Relaxed structures from a DFT study of the etch step (*O)2SiF2 + HF(g) → (*O)SiF3 + *OH (HF breaking the Si-O back bond, with a neighbouring group of the surface as the proton's relay) on amorphous SiO2 with 4.1 OH per nm²

They can include metastable forms and reference structures, such as a clean host or a free molecule. Learned potentials proposed many of the starting structures, and made any amorphous part.

A slab (F3H11O58Si29), relaxed in r2SCAN+rVV10 with the first 34 atoms held:
101
Lattice="12.0481 0 0 -0.1842 12.0409 0 0 0 25" pbc="T T F"
H 6.495 8.504 6
H 1.397 2.37 6.221
H 5.891 4.253 6.189
H 11.44 11.547 6.235
O 0.269 11.591 6.618
O 0.771 2.226 6.933
O 8.161 3.645 7.092
H 10.633 4.226 7.212
Si 6.606 3.958 7.436
Si 6.571 8.685 7.449
Si 0.771 0.764 7.654
O 7.192 10.182 7.744
H 2.94 4.14 7.884
Si 9.444 3.98 8.027
O 5.941 2.668 8.148
O 7.549 7.546 8.092
O 5.076 8.57 8.086
O 2.237 0.405 8.21
O 6.488 5.182 8.481
O 9.145 0.083 8.704
O 11.695 0.874 8.784
O 9.067 5.368 8.81
O 3.884 10.753 8.875
O 9.703 2.679 8.951
Si 7.654 6.183 8.968
Si 7.948 10.878 9.001
Si 3.326 0.06 9.347
Si 10.2 1.178 9.301
Si 4.285 9.267 9.312
O 8.806 9.659 9.647
O 2.968 8.441 9.835
O 6.863 11.426 10.101
O 5.329 9.28 10.562
O 2.308 11.819 10.685
Si 3.012 4.295 9.331
O 3.001 5.89 9.475
O 4.47 1.166 9.659
Si 5.364 2.516 9.667
O 4.383 3.749 9.986
O 1.804 3.588 10.151
O 7.302 6.464 10.515
Si 2.849 7.026 10.581
O 6.534 2.633 10.796
O 10.353 1.096 10.9
Si 9.186 9.485 11.22
O 1.408 6.799 11.301
O 10.672 10.003 11.499
O 11.732 3.284 11.554
O 4.128 7.04 11.589
Si 1.299 3.306 11.667
O 9 7.971 11.742
Si 7.094 11.503 11.71
O 9.049 3.181 11.767
Si 10.457 2.359 11.919
Si 7.653 7.094 11.948
Si 4.967 8.407 11.924
O 7.961 0.872 12.033
Si 7.61 2.445 11.999
Si 2.006 0.282 12.138
O 8.16 10.365 12.103
O 1.953 1.916 12.216
O 0.326 11.792 12.351
O 6.402 7.961 12.522
O 1.712 4.567 12.641
O 5.851 11.356 12.733
Si 1.189 6.107 12.755
Si 11.423 10.588 12.803
O 3.988 9.264 12.874
O 7.971 5.931 13.017
O 0.236 9.322 13.337
O 2.747 11.617 13.264
O 10.744 1.814 13.399
O 11.723 6.091 13.375
O 7.119 2.801 13.5
O 1.94 7.162 13.753
O 10.376 11.224 13.882
Si 3.376 10.293 13.969
Si 1.158 8.475 14.361
Si 5.944 11.351 14.395
Si 10.313 0.694 14.484
F 9.242 4.276 14.536
Si 8.543 5.692 14.485
H 8.01 10.491 14.549
O 8.753 0.985 14.783
O 6.195 0.829 14.924
Si 7.403 1.898 14.854
Si 11.296 6.503 14.902
O 9.702 6.74 14.906
O 2.283 9.497 14.884
O 7.126 10.386 14.912
O 4.557 10.746 14.948
O 0.096 7.796 15.408
F 7.402 5.753 15.546
O 11.215 0.786 15.812
O 11.608 5.269 15.953
O 7.385 2.823 16.165
H 11.055 1.557 16.371
H 0.382 5.334 16.447
H 8.235 3.073 16.543
H 10.748 4.009 16.475
F 10.296 3.263 16.872

A slab (F3H11O58Si29), relaxed in r2SCAN+rVV10 with the first 34 atoms held:
101
Lattice="12.0481 0 0 -0.1842 12.0409 0 0 0 25" pbc="T T F"
H 6.495 8.504 6
H 1.397 2.37 6.221
H 5.891 4.253 6.189
H 11.44 11.547 6.235
O 0.269 11.591 6.618
O 0.771 2.226 6.933
O 8.161 3.645 7.092
H 10.633 4.226 7.212
Si 6.606 3.958 7.436
Si 6.571 8.685 7.449
Si 0.771 0.764 7.654
O 7.192 10.182 7.744
H 2.94 4.14 7.884
Si 9.444 3.98 8.027
O 5.941 2.668 8.148
O 7.549 7.546 8.092
O 5.076 8.57 8.086
O 2.237 0.405 8.21
O 6.488 5.182 8.481
O 9.145 0.083 8.704
O 11.695 0.874 8.784
O 9.067 5.368 8.81
O 3.884 10.753 8.875
O 9.703 2.679 8.951
Si 7.654 6.183 8.968
Si 7.948 10.878 9.001
Si 3.326 0.06 9.347
Si 10.2 1.178 9.301
Si 4.285 9.267 9.312
O 8.806 9.659 9.647
O 2.968 8.441 9.835
O 6.863 11.426 10.101
O 5.329 9.28 10.562
O 2.308 11.819 10.685
Si 3.007 4.296 9.331
O 2.997 5.892 9.474
O 4.47 1.165 9.659
Si 5.361 2.517 9.666
O 4.378 3.749 9.985
O 1.798 3.595 10.154
O 7.311 6.462 10.518
Si 2.849 7.026 10.581
O 6.528 2.634 10.799
O 10.345 1.091 10.901
Si 9.193 9.49 11.218
O 1.408 6.805 11.304
O 10.678 10.016 11.487
O 11.728 3.275 11.558
O 4.131 7.036 11.587
Si 1.296 3.31 11.67
O 9.008 7.976 11.744
Si 7.092 11.498 11.709
O 9.044 3.178 11.756
Si 10.451 2.354 11.922
Si 7.664 7.096 11.95
Si 4.969 8.404 11.923
Si 7.606 2.447 11.999
Si 2.009 0.289 12.138
O 7.943 0.872 12.051
O 8.166 10.367 12.101
O 1.963 1.923 12.214
O 0.324 11.813 12.356
O 6.405 7.952 12.521
O 1.699 4.575 12.644
O 5.848 11.326 12.722
Si 1.18 6.117 12.758
Si 11.417 10.607 12.798
O 3.984 9.256 12.872
O 7.998 5.935 13.022
O 0.242 9.344 13.32
O 2.756 11.621 13.259
O 10.723 1.813 13.402
O 11.711 6.112 13.372
O 7.124 2.819 13.503
O 1.927 7.173 13.759
O 10.353 11.228 13.866
Si 3.379 10.294 13.964
Si 1.152 8.498 14.354
Si 5.954 11.323 14.383
Si 10.307 0.694 14.498
F 9.341 4.24 14.472
Si 8.61 5.637 14.459
H 8.015 10.446 14.52
O 8.75 0.999 14.821
O 6.209 0.803 14.896
Si 7.395 1.897 14.852
Si 11.321 6.518 14.911
O 9.716 6.707 14.944
O 2.282 9.51 14.881
O 7.135 10.355 14.896
O 4.566 10.729 14.944
O 0.078 7.844 15.402
F 7.448 5.586 15.52
O 11.243 0.755 15.797
O 11.739 5.308 15.944
H 7.05 3.711 16.138
O 7.376 2.81 16.169
H 11.162 1.553 16.342
H 11.072 3.935 16.5
H 0.392 5.528 16.566
F 10.772 3.165 16.969

A slab (F3H11O58Si29), relaxed in r2SCAN+rVV10 with the first 34 atoms held:
101
Lattice="12.0481 0 0 -0.1842 12.0409 0 0 0 25" pbc="T T F"
H 6.495 8.504 6
H 1.397 2.37 6.221
H 5.891 4.253 6.189
H 11.44 11.547 6.235
O 0.269 11.591 6.618
O 0.771 2.226 6.933
O 8.161 3.645 7.092
H 10.633 4.226 7.212
Si 6.606 3.958 7.436
Si 6.571 8.685 7.449
Si 0.771 0.764 7.654
O 7.192 10.182 7.744
H 2.94 4.14 7.884
Si 9.444 3.98 8.027
O 5.941 2.668 8.148
O 7.549 7.546 8.092
O 5.076 8.57 8.086
O 2.237 0.405 8.21
O 6.488 5.182 8.481
O 9.145 0.083 8.704
O 11.695 0.874 8.784
O 9.067 5.368 8.81
O 3.884 10.753 8.875
O 9.703 2.679 8.951
Si 7.654 6.183 8.968
Si 7.948 10.878 9.001
Si 3.326 0.06 9.347
Si 10.2 1.178 9.301
Si 4.285 9.267 9.312
O 8.806 9.659 9.647
O 2.968 8.441 9.835
O 6.863 11.426 10.101
O 5.329 9.28 10.562
O 2.308 11.819 10.685
Si 3.012 4.294 9.331
O 3.001 5.89 9.476
O 4.471 1.165 9.66
Si 5.365 2.516 9.667
O 4.383 3.748 9.986
O 1.803 3.587 10.151
O 7.301 6.464 10.515
Si 2.849 7.026 10.581
O 6.534 2.632 10.797
O 10.354 1.095 10.9
Si 9.186 9.484 11.22
O 1.407 6.799 11.301
O 10.673 10.002 11.498
O 11.731 3.284 11.554
O 4.129 7.04 11.59
Si 1.299 3.306 11.667
O 9 7.97 11.741
Si 7.094 11.502 11.71
O 9.049 3.179 11.769
Si 10.458 2.358 11.92
Si 7.652 7.095 11.948
Si 4.967 8.408 11.924
O 7.963 0.871 12.032
Si 7.611 2.443 12
Si 2.006 0.282 12.138
O 8.159 10.362 12.104
O 1.952 1.915 12.215
O 0.327 11.79 12.351
O 6.402 7.962 12.521
O 1.712 4.567 12.64
O 5.852 11.356 12.732
Si 1.189 6.107 12.755
Si 11.424 10.586 12.803
O 3.989 9.265 12.875
O 7.969 5.934 13.019
O 0.236 9.32 13.337
O 2.748 11.618 13.265
O 10.747 1.812 13.399
O 11.723 6.091 13.376
O 7.118 2.797 13.501
O 1.941 7.161 13.754
O 10.376 11.221 13.88
Si 3.376 10.294 13.97
Si 1.159 8.474 14.362
Si 5.945 11.348 14.395
Si 10.315 0.691 14.484
F 9.241 4.282 14.541
Si 8.542 5.698 14.487
H 7.993 10.438 14.5
O 8.757 0.987 14.785
O 6.201 0.824 14.928
Si 7.406 1.896 14.856
Si 11.296 6.503 14.902
O 9.703 6.746 14.903
O 2.282 9.498 14.884
O 7.124 10.376 14.906
O 4.557 10.748 14.949
O 0.097 7.796 15.41
F 7.403 5.765 15.549
O 11.221 0.78 15.81
O 11.609 5.268 15.953
O 7.387 2.826 16.164
H 11.066 1.553 16.368
H 8.237 3.065 16.548
H 10.752 4.005 16.47
H 0.354 5.365 16.488
F 10.306 3.256 16.867

A slab (F3H11O58Si29), relaxed in r2SCAN+rVV10 with the first 34 atoms held:
101
Lattice="12.0481 0 0 -0.1842 12.0409 0 0 0 25" pbc="T T F"
H 6.495 8.504 6
H 1.397 2.37 6.221
H 5.891 4.253 6.189
H 11.44 11.547 6.235
O 0.269 11.591 6.618
O 0.771 2.226 6.933
O 8.161 3.645 7.092
H 10.633 4.226 7.212
Si 6.606 3.958 7.436
Si 6.571 8.685 7.449
Si 0.771 0.764 7.654
O 7.192 10.182 7.744
H 2.94 4.14 7.884
Si 9.444 3.98 8.027
O 5.941 2.668 8.148
O 7.549 7.546 8.092
O 5.076 8.57 8.086
O 2.237 0.405 8.21
O 6.488 5.182 8.481
O 9.145 0.083 8.704
O 11.695 0.874 8.784
O 9.067 5.368 8.81
O 3.884 10.753 8.875
O 9.703 2.679 8.951
Si 7.654 6.183 8.968
Si 7.948 10.878 9.001
Si 3.326 0.06 9.347
Si 10.2 1.178 9.301
Si 4.285 9.267 9.312
O 8.806 9.659 9.647
O 2.968 8.441 9.835
O 6.863 11.426 10.101
O 5.329 9.28 10.562
O 2.308 11.819 10.685
Si 3.013 4.299 9.333
O 3.018 5.895 9.469
O 4.473 1.163 9.659
Si 5.365 2.514 9.671
O 4.383 3.746 9.987
O 1.802 3.609 10.161
O 7.292 6.443 10.523
Si 2.843 7.024 10.58
O 6.521 2.624 10.823
O 10.326 1.074 10.901
Si 9.198 9.46 11.213
O 1.399 6.797 11.282
O 11.711 3.259 11.528
O 10.694 9.95 11.496
O 4.127 7.041 11.589
Si 1.276 3.321 11.67
O 8.982 7.943 11.727
Si 7.104 11.472 11.714
O 9.041 3.165 11.765
Si 10.447 2.34 11.915
Si 7.622 7.103 11.948
Si 4.937 8.424 11.915
Si 7.607 2.434 12.018
Si 1.993 0.293 12.131
O 7.925 0.856 12.086
O 8.188 10.353 12.089
O 1.935 1.926 12.212
O 0.317 11.785 12.325
O 6.384 8.01 12.513
O 1.633 4.585 12.653
O 5.861 11.266 12.727
Si 1.14 6.142 12.752
Si 11.438 10.566 12.793
O 3.948 9.276 12.854
O 7.796 5.98 13.112
O 11.669 6.225 13.329
O 2.731 11.637 13.27
O 10.724 1.795 13.396
O 0.259 9.324 13.356
O 7.182 2.812 13.543
O 1.959 7.169 13.724
O 10.383 11.198 13.864
Si 3.351 10.303 13.962
Si 1.183 8.458 14.378
Si 5.956 11.286 14.384
Si 10.335 0.657 14.482
Si 7.255 6.001 14.616
F 5.896 5.223 14.744
O 9.686 7.445 14.687
Si 11.13 6.699 14.813
H 9.682 8.397 14.825
O 6.257 0.762 14.88
O 8.816 1.019 14.892
Si 7.436 1.86 14.869
H 7.079 9.443 14.914
O 2.293 9.501 14.898
O 7.187 10.4 14.937
O 4.549 10.729 14.934
F 6.957 7.437 15.196
O 0.151 7.783 15.432
F 8.239 5.283 15.605
O 11.024 5.392 15.748
O 11.323 0.712 15.758
H 10.158 5.174 16.1
O 7.408 2.754 16.209
H 11.301 1.49 16.318
H 6.693 3.383 16.316

A slab (F3H11O58Si29), relaxed in r2SCAN+rVV10 with the first 34 atoms held:
101
Lattice="12.0481 0 0 -0.1842 12.0409 0 0 0 25" pbc="T T F"
H 6.495 8.504 6
H 1.397 2.37 6.221
H 5.891 4.253 6.189
H 11.44 11.547 6.235
O 0.269 11.591 6.618
O 0.771 2.226 6.933
O 8.161 3.645 7.092
H 10.633 4.226 7.212
Si 6.606 3.958 7.436
Si 6.571 8.685 7.449
Si 0.771 0.764 7.654
O 7.192 10.182 7.744
H 2.94 4.14 7.884
Si 9.444 3.98 8.027
O 5.941 2.668 8.148
O 7.549 7.546 8.092
O 5.076 8.57 8.086
O 2.237 0.405 8.21
O 6.488 5.182 8.481
O 9.145 0.083 8.704
O 11.695 0.874 8.784
O 9.067 5.368 8.81
O 3.884 10.753 8.875
O 9.703 2.679 8.951
Si 7.654 6.183 8.968
Si 7.948 10.878 9.001
Si 3.326 0.06 9.347
Si 10.2 1.178 9.301
Si 4.285 9.267 9.312
O 8.806 9.659 9.647
O 2.968 8.441 9.835
O 6.863 11.426 10.101
O 5.329 9.28 10.562
O 2.308 11.819 10.685
Si 3.011 4.298 9.333
O 3.008 5.894 9.472
O 4.472 1.165 9.66
Si 5.367 2.516 9.673
O 4.383 3.749 9.985
O 1.803 3.603 10.162
O 7.295 6.447 10.522
Si 2.841 7.024 10.582
O 6.521 2.632 10.827
O 10.327 1.073 10.9
Si 9.203 9.465 11.211
O 1.399 6.8 11.29
O 11.712 3.257 11.529
O 10.701 9.949 11.484
O 4.127 7.04 11.588
Si 1.276 3.316 11.67
O 8.987 7.948 11.729
Si 7.105 11.474 11.715
O 9.044 3.165 11.773
Si 10.448 2.336 11.918
Si 7.626 7.109 11.944
Si 4.936 8.423 11.914
Si 7.607 2.437 12.025
Si 1.998 0.291 12.133
O 7.924 0.859 12.076
O 8.194 10.358 12.087
O 1.936 1.923 12.214
O 0.324 11.779 12.327
O 6.385 8.011 12.511
O 1.632 4.581 12.652
O 5.869 11.267 12.738
Si 1.14 6.136 12.757
Si 11.445 10.557 12.784
O 3.945 9.272 12.853
O 7.805 5.992 13.112
O 11.663 6.211 13.331
O 0.264 9.31 13.34
O 2.738 11.636 13.271
O 10.736 1.783 13.394
O 7.184 2.808 13.552
O 1.953 7.159 13.736
O 10.388 11.178 13.857
Si 3.353 10.3 13.963
Si 1.181 8.455 14.378
Si 5.962 11.277 14.396
Si 10.327 0.638 14.468
F 5.781 5.308 14.613
Si 7.172 6.02 14.58
O 9.674 7.446 14.717
O 8.801 0.986 14.843
Si 11.12 6.702 14.802
H 9.678 8.406 14.782
O 6.257 0.747 14.912
Si 7.426 1.85 14.878
H 7.065 9.427 14.937
O 2.288 9.5 14.896
O 7.189 10.382 14.944
O 4.553 10.714 14.937
F 6.932 7.453 15.192
O 0.136 7.79 15.427
F 8.103 5.257 15.603
O 10.992 5.36 15.692
O 11.301 0.693 15.757
O 7.32 2.713 16.228
H 7.612 3.625 16.221
H 11.319 1.494 16.283
H 10.409 5.399 16.452

A slab (F3H11O58Si29), relaxed in r2SCAN+rVV10 with the first 34 atoms held:
101
Lattice="12.0481 0 0 -0.1842 12.0409 0 0 0 25" pbc="T T F"
H 6.495 8.504 6
H 1.397 2.37 6.221
H 5.891 4.253 6.189
H 11.44 11.547 6.235
O 0.269 11.591 6.618
O 0.771 2.226 6.933
O 8.161 3.645 7.092
H 10.633 4.226 7.212
Si 6.606 3.958 7.436
Si 6.571 8.685 7.449
Si 0.771 0.764 7.654
O 7.192 10.182 7.744
H 2.94 4.14 7.884
Si 9.444 3.98 8.027
O 5.941 2.668 8.148
O 7.549 7.546 8.092
O 5.076 8.57 8.086
O 2.237 0.405 8.21
O 6.488 5.182 8.481
O 9.145 0.083 8.704
O 11.695 0.874 8.784
O 9.067 5.368 8.81
O 3.884 10.753 8.875
O 9.703 2.679 8.951
Si 7.654 6.183 8.968
Si 7.948 10.878 9.001
Si 3.326 0.06 9.347
Si 10.2 1.178 9.301
Si 4.285 9.267 9.312
O 8.806 9.659 9.647
O 2.968 8.441 9.835
O 6.863 11.426 10.101
O 5.329 9.28 10.562
O 2.308 11.819 10.685
Si 3.013 4.298 9.332
O 3.019 5.894 9.461
O 4.473 1.163 9.661
Si 5.367 2.515 9.672
O 4.381 3.745 9.987
O 1.801 3.61 10.163
O 7.296 6.45 10.521
Si 2.847 7.021 10.574
O 6.524 2.634 10.822
O 10.327 1.073 10.902
Si 9.2 9.467 11.213
O 1.4 6.787 11.271
O 11.714 3.252 11.54
O 10.696 9.958 11.488
O 4.129 7.036 11.583
Si 1.279 3.314 11.67
O 8.988 7.95 11.731
Si 7.102 11.475 11.716
O 9.044 3.162 11.782
Si 10.447 2.332 11.924
Si 7.628 7.107 11.945
Si 4.938 8.42 11.913
Si 7.602 2.439 12.025
Si 2 0.288 12.134
O 7.919 0.861 12.077
O 8.191 10.36 12.088
O 1.94 1.922 12.214
O 0.326 11.779 12.331
O 6.385 8.011 12.511
O 1.634 4.577 12.658
Si 1.141 6.136 12.74
O 5.864 11.267 12.736
O 3.941 9.267 12.848
Si 11.437 10.564 12.79
O 7.81 5.988 13.106
O 11.668 6.196 13.32
O 2.739 11.631 13.272
O 10.734 1.787 13.407
O 0.243 9.312 13.355
O 7.163 2.816 13.546
O 1.949 7.163 13.718
O 10.388 11.202 13.859
Si 3.35 10.292 13.961
Si 1.172 8.45 14.375
Si 5.951 11.281 14.395
Si 10.295 0.651 14.481
F 5.772 5.349 14.599
Si 7.189 6.014 14.582
O 8.766 0.996 14.837
Si 11.147 6.647 14.821
O 9.686 7.351 14.76
O 6.224 0.756 14.903
Si 7.39 1.862 14.877
H 9.666 8.297 14.933
H 7.07 9.445 14.946
O 2.281 9.494 14.891
O 7.186 10.401 14.948
O 4.549 10.702 14.936
F 6.98 7.453 15.196
O 0.146 7.762 15.429
H 11.617 4.608 15.598
F 8.096 5.208 15.582
O 11.225 0.749 15.802
O 11.011 5.336 15.752
O 7.281 2.711 16.232
H 7.642 3.6 16.261
H 10.865 1.189 16.573
